Relaxed surfaces of Mo5B3 (I4/mcm)

Miller indices refer to the conventional cell with roughly a = 5.9 Å, c = 10.9 Å. A slab's termination, or an adsorbate's site, needn't be the most stable one. Unless it was free, the lattice is the bulk crystal's, which may come from another functional.

A (213) slab (48 B and 80 Mo atoms), relaxed in r2SCAN:
128
Lattice="13.1525 0 0 -2.6305 13.4265 0 0 0 23.0927" pbc="T T F"
Mo 10.513 13.218 7.425
B 6.232 0.534 8.064
B 9.631 0.588 8.137
B 7.931 3.769 8.133
B 4.913 7.243 8.086
B 8.367 7.313 8.131
B 6.624 10.489 8.127
Mo 2.689 11.898 8.103
Mo 4.006 5.185 8.15
Mo 3.967 0.737 8.334
B 11.369 0.985 8.298
Mo -0.096 2.536 8.277
Mo 2.639 7.458 8.323
Mo -1.42 9.366 8.271
Mo 9.544 5.425 8.431
Mo 0.803 5.453 8.419
Mo -0.487 12.137 8.382
Mo 8.243 12.158 8.388
B 1.626 1.025 8.451
Mo 5.717 2.951 8.521
B 10.076 7.689 8.452
Mo 4.405 9.66 8.505
Mo 10.063 2.836 8.633
Mo 6.683 5.733 8.568
B 0.315 7.777 8.619
Mo 8.755 9.55 8.624
Mo 5.343 12.432 8.568
B 10.456 11.235 8.833
Mo 2.64 3.083 8.888
B 11.766 4.463 8.93
Mo 1.361 9.813 8.9
Mo 7.884 1.606 9.204
Mo 6.583 8.336 9.175
Mo 11.8 6.7 9.733
Mo 10.503 13.419 9.948
B 2.609 5.298 9.978
B 1.342 12.012 9.983
B 1.012 2.08 10.149
B -0.295 8.773 10.109
B 4.345 2.142 10.17
B 3.04 8.842 10.174
Mo 5.707 0.269 10.331
Mo 6.57 10.852 10.345
Mo 10.077 0.282 10.371
Mo 7.869 4.15 10.352
Mo 4.399 6.97 10.359
Mo 8.761 6.987 10.365
Mo 11.847 2.312 10.464
Mo 10.547 9.013 10.456
Mo 0.449 4.395 10.618
Mo -0.868 11.091 10.635
Mo 3.518 11.1 10.645
Mo 2.654 0.519 10.667
B 6.189 2.52 10.689
Mo 4.822 4.402 10.669
Mo 1.354 7.259 10.684
B 4.897 9.221 10.678
B 9.49 2.56 10.787
B 8.182 9.264 10.783
B 6.549 6.059 11.045
B 5.261 12.794 10.976
Mo 10.551 4.642 11.085
Mo 9.249 11.354 11.072
Mo 1.315 9.817 11.543
Mo 2.631 3.081 11.55
Mo 7.849 1.544 12.021
B 10.55 6.839 12.047
Mo 6.547 8.256 12.008
B 11.837 0.104 12.117
B 8.916 3.634 12.31
B 7.608 10.337 12.306
Mo 0.427 1.798 12.448
B 12.201 3.676 12.415
Mo 2.592 5.638 12.409
Mo -0.876 8.496 12.423
B 10.909 10.377 12.404
Mo 1.292 12.379 12.425
Mo 4.814 1.807 12.458
Mo 3.496 8.502 12.474
Mo 6.551 3.885 12.637
Mo 5.252 10.586 12.629
Mo 10.528 2.046 12.748
Mo -0.453 5.927 12.733
Mo 8.337 5.911 12.728
Mo 9.23 8.748 12.74
Mo 7.021 12.615 12.721
Mo -1.761 12.629 12.762
B 0.905 4.056 12.919
B -0.4 10.756 12.923
B 2.934 10.818 12.944
B 4.241 4.124 12.984
B 2.604 0.886 13.11
B 1.336 7.599 13.114
Mo 3.965 12.905 13.144
Mo 5.298 6.198 13.359
Mo 10.515 4.562 13.918
Mo 9.214 11.292 13.889
Mo 2.585 3.085 14.192
B 5.332 8.435 14.163
Mo 1.306 9.815 14.205
B 6.643 1.662 14.26
Mo 11.756 0.465 14.525
Mo 8.343 3.347 14.468
B 3.631 5.12 14.473
Mo 10.415 7.165 14.524
Mo 7.035 10.062 14.459
Mo -0.46 3.238 14.588
B 7.023 5.208 14.641
Mo -1.772 9.947 14.572
B 2.32 11.873 14.641
Mo 8.855 0.74 14.705
Mo 4.433 0.761 14.71
Mo 3.143 7.444 14.674
Mo 7.554 7.473 14.662
Mo 5.366 3.532 14.822
Mo 1.306 5.44 14.769
Mo 4.042 10.362 14.816
B 5.73 11.913 14.795
Mo -0.021 12.161 14.759
Mo -0.06 7.712 14.942
Mo 1.257 1 14.99
B 10.474 2.409 14.966
B 8.731 5.584 14.962
B -0.968 5.654 15.007
B 9.167 9.129 14.96
B 7.467 12.309 14.956
B -2.286 12.363 15.029
Mo 3.955 13.106 15.668

A (213) slab with H added as an adsorbate (48 B, 1 H and 80 Mo atoms), relaxed in r2SCAN with the first 79 atoms held:
129
Lattice="13.1525 0 0 -2.6305 13.4265 0 0 0 23.0927" pbc="T T F"
Mo 10.513 13.218 6.175
B 6.232 0.534 6.814
B 4.913 7.243 6.836
B 9.631 0.588 6.887
B 7.931 3.769 6.883
Mo 4.006 5.185 6.9
B 8.367 7.313 6.881
B 6.624 10.489 6.877
Mo 2.689 11.898 6.853
B 11.369 0.985 7.048
Mo -0.096 2.536 7.027
Mo -1.42 9.366 7.021
Mo 3.967 0.737 7.084
Mo 2.639 7.458 7.073
Mo -0.487 12.137 7.132
Mo 8.243 12.158 7.138
B 1.626 1.025 7.201
Mo 9.544 5.425 7.181
Mo 0.803 5.453 7.169
B 10.076 7.689 7.202
Mo 5.717 2.951 7.271
Mo 6.683 5.733 7.318
Mo 4.405 9.66 7.255
Mo 5.343 12.432 7.318
Mo 10.063 2.836 7.383
B 0.315 7.777 7.369
Mo 8.755 9.55 7.374
Mo 2.64 3.083 7.638
B 10.456 11.235 7.583
B 11.766 4.463 7.68
Mo 1.361 9.813 7.65
Mo 6.583 8.336 7.925
Mo 7.884 1.606 7.954
Mo 11.8 6.7 8.483
B 2.609 5.298 8.728
B 1.342 12.012 8.733
Mo 10.503 13.419 8.698
B 1.012 2.08 8.899
B 4.345 2.142 8.92
B -0.295 8.773 8.859
B 3.04 8.842 8.924
Mo 5.707 0.269 9.081
Mo 10.077 0.282 9.121
Mo 7.869 4.15 9.102
Mo 4.399 6.97 9.109
Mo 8.761 6.987 9.115
Mo 6.57 10.852 9.095
Mo 11.847 2.312 9.214
Mo 10.547 9.013 9.206
Mo 2.654 0.519 9.417
B 6.189 2.52 9.439
Mo 0.449 4.395 9.368
Mo 4.822 4.402 9.419
Mo 1.354 7.259 9.434
B 4.897 9.221 9.428
Mo -0.868 11.091 9.385
Mo 3.518 11.1 9.395
B 9.49 2.56 9.537
B 8.182 9.264 9.533
B 5.261 12.794 9.726
Mo 10.551 4.642 9.835
B 6.549 6.059 9.795
Mo 9.249 11.354 9.822
Mo 2.631 3.081 10.3
Mo 1.315 9.817 10.293
Mo 7.849 1.544 10.771
B 10.55 6.839 10.797
Mo 6.547 8.256 10.758
B 11.837 0.104 10.867
B 8.916 3.634 11.06
B 7.608 10.337 11.056
Mo 0.427 1.798 11.198
Mo 4.814 1.807 11.208
B 12.201 3.676 11.165
Mo 2.592 5.638 11.159
Mo -0.876 8.496 11.173
Mo 3.496 8.502 11.224
B 10.909 10.377 11.154
Mo 1.292 12.379 11.175
Mo 6.551 3.886 11.387
Mo 5.253 10.591 11.375
Mo 10.528 2.048 11.499
Mo -0.456 5.928 11.485
Mo 8.341 5.913 11.477
Mo 9.23 8.75 11.49
Mo -1.761 12.629 11.512
Mo 7.027 12.619 11.47
B 0.906 4.056 11.669
B 4.242 4.128 11.733
B -0.398 10.755 11.669
B 2.936 10.817 11.693
B 2.604 0.888 11.86
B 1.338 7.603 11.88
Mo 3.964 12.906 11.896
Mo 5.303 6.198 12.112
Mo 9.217 11.288 12.639
Mo 10.516 4.557 12.668
Mo 2.585 3.096 12.945
B 5.332 8.439 12.921
B 6.639 1.668 13.004
Mo 1.307 9.841 12.983
Mo 8.343 3.348 13.22
B 3.633 5.128 13.224
Mo 7.035 10.063 13.21
Mo 11.755 0.466 13.271
Mo -0.458 3.236 13.339
Mo 10.418 7.164 13.267
Mo -1.766 9.945 13.32
B 7.024 5.209 13.391
Mo 3.148 7.43 13.434
Mo 7.552 7.472 13.409
B 2.32 11.9 13.393
Mo 8.85 0.742 13.456
Mo 4.429 0.767 13.464
Mo 1.302 5.451 13.514
B 5.729 11.92 13.532
Mo -0.023 12.172 13.503
Mo 5.366 3.53 13.57
Mo 4.045 10.374 13.582
Mo 1.252 1.009 13.739
B 10.473 2.407 13.718
B 8.731 5.584 13.712
Mo -0.076 7.714 13.7
B 9.166 9.126 13.709
B 7.465 12.308 13.706
B -0.971 5.655 13.758
B -2.287 12.367 13.777
H 2.682 9.132 14.277
Mo 3.963 13.122 14.417

A (213) slab with H added as an adsorbate (48 B, 1 H and 80 Mo atoms), relaxed in r2SCAN with the first 79 atoms held:
129
Lattice="13.1525 0 0 -2.6305 13.4265 0 0 0 23.0927" pbc="T T F"
Mo 10.513 13.218 6.175
B 6.232 0.534 6.814
B 4.913 7.243 6.836
B 9.631 0.588 6.887
B 7.931 3.769 6.883
Mo 4.006 5.185 6.9
B 8.367 7.313 6.881
B 6.624 10.489 6.877
Mo 2.689 11.898 6.853
B 11.369 0.985 7.048
Mo -0.096 2.536 7.027
Mo -1.42 9.366 7.021
Mo 3.967 0.737 7.084
Mo 2.639 7.458 7.073
Mo -0.487 12.137 7.132
Mo 8.243 12.158 7.138
B 1.626 1.025 7.201
Mo 9.544 5.425 7.181
Mo 0.803 5.453 7.169
B 10.076 7.689 7.202
Mo 5.717 2.951 7.271
Mo 6.683 5.733 7.318
Mo 4.405 9.66 7.255
Mo 5.343 12.432 7.318
Mo 10.063 2.836 7.383
B 0.315 7.777 7.369
Mo 8.755 9.55 7.374
Mo 2.64 3.083 7.638
B 10.456 11.235 7.583
B 11.766 4.463 7.68
Mo 1.361 9.813 7.65
Mo 6.583 8.336 7.925
Mo 7.884 1.606 7.954
Mo 11.8 6.7 8.483
B 2.609 5.298 8.728
B 1.342 12.012 8.733
Mo 10.503 13.419 8.698
B 1.012 2.08 8.899
B 4.345 2.142 8.92
B -0.295 8.773 8.859
B 3.04 8.842 8.924
Mo 5.707 0.269 9.081
Mo 10.077 0.282 9.121
Mo 7.869 4.15 9.102
Mo 4.399 6.97 9.109
Mo 8.761 6.987 9.115
Mo 6.57 10.852 9.095
Mo 11.847 2.312 9.214
Mo 10.547 9.013 9.206
Mo 2.654 0.519 9.417
B 6.189 2.52 9.439
Mo 0.449 4.395 9.368
Mo 4.822 4.402 9.419
Mo 1.354 7.259 9.434
B 4.897 9.221 9.428
Mo -0.868 11.091 9.385
Mo 3.518 11.1 9.395
B 9.49 2.56 9.537
B 8.182 9.264 9.533
B 5.261 12.794 9.726
Mo 10.551 4.642 9.835
B 6.549 6.059 9.795
Mo 9.249 11.354 9.822
Mo 2.631 3.081 10.3
Mo 1.315 9.817 10.293
Mo 7.849 1.544 10.771
B 10.55 6.839 10.797
Mo 6.547 8.256 10.758
B 11.837 0.104 10.867
B 8.916 3.634 11.06
B 7.608 10.337 11.056
Mo 0.427 1.798 11.198
Mo 4.814 1.807 11.208
B 12.201 3.676 11.165
Mo 2.592 5.638 11.159
Mo -0.876 8.496 11.173
Mo 3.496 8.502 11.224
B 10.909 10.377 11.154
Mo 1.292 12.379 11.175
Mo 6.551 3.888 11.385
Mo 5.253 10.592 11.376
Mo 10.535 2.052 11.5
Mo -0.454 5.929 11.477
Mo 8.338 5.914 11.478
Mo 9.229 8.748 11.49
Mo -1.76 12.63 11.51
Mo 7.024 12.621 11.471
B 0.906 4.057 11.664
B 4.239 4.126 11.733
B -0.397 10.754 11.673
B 2.936 10.818 11.693
B 2.615 0.891 11.835
B 1.334 7.592 11.866
Mo 3.963 12.909 11.896
Mo 5.298 6.203 12.118
Mo 9.215 11.285 12.637
Mo 10.514 4.561 12.666
B 5.334 8.436 12.919
B 6.64 1.665 13.013
Mo 2.587 3.082 12.962
Mo 1.312 9.815 12.956
Mo 8.346 3.348 13.221
B 3.634 5.123 13.215
Mo 7.035 10.064 13.209
Mo 11.759 0.459 13.276
Mo -0.467 3.25 13.345
Mo 10.412 7.166 13.274
Mo -1.774 9.947 13.319
B 7.023 5.207 13.395
Mo 3.133 7.445 13.423
Mo 7.55 7.471 13.413
B 2.323 11.872 13.398
Mo 8.856 0.74 13.457
Mo 4.425 0.754 13.456
Mo 1.31 5.443 13.532
B 5.73 11.913 13.55
Mo -0.017 12.142 13.521
Mo 5.374 3.533 13.565
Mo 4.047 10.354 13.562
Mo 1.276 0.955 13.721
B 10.483 2.402 13.716
B 8.731 5.584 13.712
B -0.971 5.669 13.746
Mo -0.061 7.719 13.692
B 9.165 9.125 13.71
B 7.467 12.306 13.706
B -2.292 12.349 13.783
H 1.238 3.682 14.365
Mo 3.957 13.104 14.416

A (213) slab (48 B and 80 Mo atoms), relaxed in HSE06+D4 with the first 79 atoms held:
128
Lattice="13.1525 0 0 -2.6305 13.4265 0 0 0 23.0927" pbc="T T F"
Mo 10.513 13.218 6.175
B 6.232 0.534 6.814
B 4.913 7.243 6.836
B 9.631 0.588 6.887
B 7.931 3.769 6.883
Mo 4.006 5.185 6.9
B 8.367 7.313 6.881
B 6.624 10.489 6.877
Mo 2.689 11.898 6.853
B 11.369 0.985 7.048
Mo -0.096 2.536 7.027
Mo -1.42 9.366 7.021
Mo 3.967 0.737 7.084
Mo 2.639 7.458 7.073
Mo -0.487 12.137 7.132
Mo 8.243 12.158 7.138
B 1.626 1.025 7.201
Mo 9.544 5.425 7.181
Mo 0.803 5.453 7.169
B 10.076 7.689 7.202
Mo 5.717 2.951 7.271
Mo 6.683 5.733 7.318
Mo 4.405 9.66 7.255
Mo 5.343 12.432 7.318
Mo 10.063 2.836 7.383
B 0.315 7.777 7.369
Mo 8.755 9.55 7.374
Mo 2.64 3.083 7.638
B 10.456 11.235 7.583
B 11.766 4.463 7.68
Mo 1.361 9.813 7.65
Mo 6.583 8.336 7.925
Mo 7.884 1.606 7.954
Mo 11.8 6.7 8.483
B 2.609 5.298 8.728
B 1.342 12.012 8.733
Mo 10.503 13.419 8.698
B 1.012 2.08 8.899
B 4.345 2.142 8.92
B -0.295 8.773 8.859
B 3.04 8.842 8.924
Mo 5.707 0.269 9.081
Mo 10.077 0.282 9.121
Mo 7.869 4.15 9.102
Mo 4.399 6.97 9.109
Mo 8.761 6.987 9.115
Mo 6.57 10.852 9.095
Mo 11.847 2.312 9.214
Mo 10.547 9.013 9.206
Mo 2.654 0.519 9.417
B 6.189 2.52 9.439
Mo 0.449 4.395 9.368
Mo 4.822 4.402 9.419
Mo 1.354 7.259 9.434
B 4.897 9.221 9.428
Mo -0.868 11.091 9.385
Mo 3.518 11.1 9.395
B 9.49 2.56 9.537
B 8.182 9.264 9.533
B 5.261 12.794 9.726
Mo 10.551 4.642 9.835
B 6.549 6.059 9.795
Mo 9.249 11.354 9.822
Mo 2.631 3.081 10.3
Mo 1.315 9.817 10.293
Mo 7.849 1.544 10.771
B 10.55 6.839 10.797
Mo 6.547 8.256 10.758
B 11.837 0.104 10.867
B 8.916 3.634 11.06
B 7.608 10.337 11.056
Mo 0.427 1.798 11.198
Mo 4.814 1.807 11.208
B 12.201 3.676 11.165
Mo 2.592 5.638 11.159
Mo -0.876 8.496 11.173
Mo 3.496 8.502 11.224
B 10.909 10.377 11.154
Mo 1.292 12.379 11.175
Mo 6.548 3.891 11.358
Mo -0.463 5.93 11.435
Mo 8.34 5.914 11.439
Mo 5.253 10.596 11.35
Mo 7.025 12.619 11.431
Mo 10.529 2.047 11.464
Mo 9.234 8.75 11.454
Mo -1.762 12.632 11.461
B 0.908 4.062 11.643
B -0.395 10.757 11.647
B 4.242 4.132 11.701
B 2.936 10.823 11.655
B 2.606 0.886 11.826
B 1.349 7.601 11.837
Mo 3.963 12.917 11.853
Mo 5.295 6.211 12.082
Mo 10.513 4.56 12.628
Mo 9.213 11.297 12.594
Mo 2.575 3.094 12.897
B 5.344 8.458 12.875
Mo 1.307 9.826 12.915
B 6.651 1.677 12.951
Mo 11.753 0.462 13.221
Mo 8.349 3.355 13.173
B 3.632 5.118 13.184
Mo 10.412 7.162 13.214
Mo 7.044 10.069 13.161
Mo -0.466 3.26 13.288
B 7.027 5.218 13.323
Mo 7.564 7.47 13.338
Mo -1.778 9.975 13.271
Mo 8.861 0.741 13.383
Mo 4.452 0.773 13.411
Mo 1.303 5.48 13.435
Mo 3.173 7.447 13.375
B 2.32 11.885 13.353
Mo -0.023 12.191 13.425
Mo 5.382 3.554 13.51
Mo 4.05 10.38 13.494
B 5.728 11.922 13.456
B 8.737 5.586 13.648
Mo -0.069 7.732 13.622
B 9.178 9.126 13.647
B 7.471 12.312 13.642
Mo 1.251 1.015 13.667
B 10.474 2.404 13.653
B -0.969 5.669 13.685
B -2.284 12.375 13.71
Mo 3.971 13.117 14.339

A (213) slab with H added as an adsorbate (48 B, 1 H and 80 Mo atoms), relaxed in HSE06+D4 with the first 79 atoms held:
129
Lattice="13.1525 0 0 -2.6305 13.4265 0 0 0 23.0927" pbc="T T F"
Mo 10.513 13.218 6.175
B 6.232 0.534 6.814
B 4.913 7.243 6.836
B 9.631 0.588 6.887
B 7.931 3.769 6.883
Mo 4.006 5.185 6.9
B 8.367 7.313 6.881
B 6.624 10.489 6.877
Mo 2.689 11.898 6.853
B 11.369 0.985 7.048
Mo -0.096 2.536 7.027
Mo -1.42 9.366 7.021
Mo 3.967 0.737 7.084
Mo 2.639 7.458 7.073
Mo -0.487 12.137 7.132
Mo 8.243 12.158 7.138
B 1.626 1.025 7.201
Mo 9.544 5.425 7.181
Mo 0.803 5.453 7.169
B 10.076 7.689 7.202
Mo 5.717 2.951 7.271
Mo 6.683 5.733 7.318
Mo 4.405 9.66 7.255
Mo 5.343 12.432 7.318
Mo 10.063 2.836 7.383
B 0.315 7.777 7.369
Mo 8.755 9.55 7.374
Mo 2.64 3.083 7.638
B 10.456 11.235 7.583
B 11.766 4.463 7.68
Mo 1.361 9.813 7.65
Mo 6.583 8.336 7.925
Mo 7.884 1.606 7.954
Mo 11.8 6.7 8.483
B 2.609 5.298 8.728
B 1.342 12.012 8.733
Mo 10.503 13.419 8.698
B 1.012 2.08 8.899
B 4.345 2.142 8.92
B -0.295 8.773 8.859
B 3.04 8.842 8.924
Mo 5.707 0.269 9.081
Mo 10.077 0.282 9.121
Mo 7.869 4.15 9.102
Mo 4.399 6.97 9.109
Mo 8.761 6.987 9.115
Mo 6.57 10.852 9.095
Mo 11.847 2.312 9.214
Mo 10.547 9.013 9.206
Mo 2.654 0.519 9.417
B 6.189 2.52 9.439
Mo 0.449 4.395 9.368
Mo 4.822 4.402 9.419
Mo 1.354 7.259 9.434
B 4.897 9.221 9.428
Mo -0.868 11.091 9.385
Mo 3.518 11.1 9.395
B 9.49 2.56 9.537
B 8.182 9.264 9.533
B 5.261 12.794 9.726
Mo 10.551 4.642 9.835
B 6.549 6.059 9.795
Mo 9.249 11.354 9.822
Mo 2.631 3.081 10.3
Mo 1.315 9.817 10.293
Mo 7.849 1.544 10.771
B 10.55 6.839 10.797
Mo 6.547 8.256 10.758
B 11.837 0.104 10.867
B 8.916 3.634 11.06
B 7.608 10.337 11.056
Mo 0.427 1.798 11.198
Mo 4.814 1.807 11.208
B 12.201 3.676 11.165
Mo 2.592 5.638 11.159
Mo -0.876 8.496 11.173
Mo 3.496 8.502 11.224
B 10.909 10.377 11.154
Mo 1.292 12.379 11.175
Mo 5.254 10.595 11.349
Mo 6.55 3.89 11.359
Mo -0.466 5.931 11.433
Mo 8.343 5.915 11.437
Mo 7.027 12.619 11.428
Mo 10.529 2.047 11.463
Mo 9.233 8.75 11.454
Mo -1.761 12.631 11.462
B 0.908 4.063 11.64
B -0.397 10.757 11.642
B 4.242 4.132 11.7
B 2.939 10.826 11.657
B 2.606 0.884 11.826
B 1.348 7.601 11.845
Mo 3.966 12.917 11.851
Mo 5.307 6.204 12.073
Mo 10.514 4.558 12.628
Mo 9.214 11.294 12.595
B 6.649 1.678 12.944
Mo 2.574 3.1 12.899
B 5.346 8.455 12.872
Mo 1.311 9.848 12.937
Mo 11.752 0.46 13.22
Mo 8.349 3.355 13.173
B 3.634 5.13 13.177
Mo 10.42 7.159 13.207
Mo 7.045 10.067 13.16
Mo -0.466 3.257 13.288
B 7.029 5.217 13.323
Mo 7.565 7.47 13.336
Mo -1.775 9.972 13.27
B 2.323 11.911 13.337
Mo 8.859 0.744 13.382
Mo 4.447 0.78 13.414
Mo 1.299 5.489 13.424
Mo 3.173 7.443 13.388
B 5.728 11.926 13.442
Mo -0.023 12.199 13.419
Mo 5.381 3.553 13.511
Mo 4.049 10.389 13.516
B 8.739 5.586 13.647
Mo -0.085 7.735 13.63
B 9.176 9.126 13.645
B 7.469 12.31 13.64
Mo 1.246 1.022 13.667
B 10.476 2.403 13.655
B -0.967 5.669 13.684
B -2.283 12.376 13.709
H 2.684 9.144 14.202
Mo 3.975 13.124 14.336

A (213) slab with H added as an adsorbate (48 B, 1 H and 80 Mo atoms), relaxed in HSE06+D4 with the first 79 atoms held:
129
Lattice="13.1525 0 0 -2.6305 13.4265 0 0 0 23.0927" pbc="T T F"
Mo 10.513 13.218 6.175
B 6.232 0.534 6.814
B 4.913 7.243 6.836
B 9.631 0.588 6.887
B 7.931 3.769 6.883
Mo 4.006 5.185 6.9
B 8.367 7.313 6.881
B 6.624 10.489 6.877
Mo 2.689 11.898 6.853
B 11.369 0.985 7.048
Mo -0.096 2.536 7.027
Mo -1.42 9.366 7.021
Mo 3.967 0.737 7.084
Mo 2.639 7.458 7.073
Mo -0.487 12.137 7.132
Mo 8.243 12.158 7.138
B 1.626 1.025 7.201
Mo 9.544 5.425 7.181
Mo 0.803 5.453 7.169
B 10.076 7.689 7.202
Mo 5.717 2.951 7.271
Mo 6.683 5.733 7.318
Mo 4.405 9.66 7.255
Mo 5.343 12.432 7.318
Mo 10.063 2.836 7.383
B 0.315 7.777 7.369
Mo 8.755 9.55 7.374
Mo 2.64 3.083 7.638
B 10.456 11.235 7.583
B 11.766 4.463 7.68
Mo 1.361 9.813 7.65
Mo 6.583 8.336 7.925
Mo 7.884 1.606 7.954
Mo 11.8 6.7 8.483
B 2.609 5.298 8.728
B 1.342 12.012 8.733
Mo 10.503 13.419 8.698
B 1.012 2.08 8.899
B 4.345 2.142 8.92
B -0.295 8.773 8.859
B 3.04 8.842 8.924
Mo 5.707 0.269 9.081
Mo 10.077 0.282 9.121
Mo 7.869 4.15 9.102
Mo 4.399 6.97 9.109
Mo 8.761 6.987 9.115
Mo 6.57 10.852 9.095
Mo 11.847 2.312 9.214
Mo 10.547 9.013 9.206
Mo 2.654 0.519 9.417
B 6.189 2.52 9.439
Mo 0.449 4.395 9.368
Mo 4.822 4.402 9.419
Mo 1.354 7.259 9.434
B 4.897 9.221 9.428
Mo -0.868 11.091 9.385
Mo 3.518 11.1 9.395
B 9.49 2.56 9.537
B 8.182 9.264 9.533
B 5.261 12.794 9.726
Mo 10.551 4.642 9.835
B 6.549 6.059 9.795
Mo 9.249 11.354 9.822
Mo 2.631 3.081 10.3
Mo 1.315 9.817 10.293
Mo 7.849 1.544 10.771
B 10.55 6.839 10.797
Mo 6.547 8.256 10.758
B 11.837 0.104 10.867
B 8.916 3.634 11.06
B 7.608 10.337 11.056
Mo 0.427 1.798 11.198
Mo 4.814 1.807 11.208
B 12.201 3.676 11.165
Mo 2.592 5.638 11.159
Mo -0.876 8.496 11.173
Mo 3.496 8.502 11.224
B 10.909 10.377 11.154
Mo 1.292 12.379 11.175
Mo 5.252 10.597 11.349
Mo 6.549 3.893 11.356
Mo -0.462 5.933 11.43
Mo 8.339 5.916 11.439
Mo 7.025 12.622 11.43
Mo 10.535 2.052 11.465
Mo 9.234 8.75 11.454
Mo -1.762 12.631 11.458
B 0.908 4.068 11.63
B -0.396 10.755 11.647
B 4.242 4.131 11.698
B 2.936 10.822 11.656
B 2.616 0.887 11.808
B 1.345 7.597 11.828
Mo 3.964 12.919 11.853
Mo 5.296 6.212 12.078
Mo 10.509 4.565 12.623
Mo 9.214 11.294 12.593
Mo 2.572 3.094 12.916
B 5.342 8.453 12.874
Mo 1.307 9.821 12.911
B 6.653 1.676 12.95
Mo 11.755 0.458 13.223
Mo 8.351 3.355 13.174
B 3.643 5.12 13.17
Mo 10.408 7.162 13.217
Mo 7.042 10.07 13.16
Mo -0.474 3.278 13.293
B 7.026 5.216 13.324
Mo 7.563 7.47 13.337
Mo -1.782 9.978 13.271
B 2.323 11.883 13.345
Mo 8.865 0.743 13.384
Mo 4.445 0.773 13.409
Mo 3.152 7.441 13.369
Mo -0.021 12.181 13.432
Mo 5.388 3.553 13.505
Mo 1.308 5.461 13.463
Mo 4.052 10.375 13.494
B 5.727 11.923 13.456
B 8.736 5.587 13.648
Mo -0.063 7.722 13.612
B 9.177 9.126 13.647
B 7.471 12.309 13.642
Mo 1.267 0.976 13.651
B 10.487 2.402 13.653
B -0.976 5.682 13.676
B -2.286 12.362 13.713
H 1.23 3.708 14.29
Mo 3.967 13.117 14.335
